Relaxed surfaces of LiGe2Br5 (C2/m)

Miller indices refer to the conventional cell with roughly a = 21.0 Å, b = 3.9 Å, c = 5.6 Å, beta = 105.4°. A slab's termination, or an adsorbate's site, needn't be the most stable one. Unless it was free, the lattice is the bulk crystal's, which may come from another functional.

A (100) slab (10 Br, 4 Ge and 2 Li atoms), relaxed in r2SCAN+rVV10:
16
Lattice="3.9132 0 0 0 5.6909 0 0 0 32.2026" pbc="T T F"
Br 0 4.199 7.041
Ge 1.957 4.308 8.803
Br 1.957 1.771 9.222
Li 0 1.698 11.132
Br 0 4.543 11.13
Br 1.957 1.623 13.043
Ge 1.957 4.77 13.453
Br 0 4.881 15.21
Br 1.957 2.022 16.993
Ge 0 2.132 18.749
Br 0 5.279 19.159
Br 1.957 2.36 21.073
Li 1.957 5.205 21.071
Br 0 5.131 22.981
Ge 0 2.595 23.4
Br 1.957 2.703 25.162
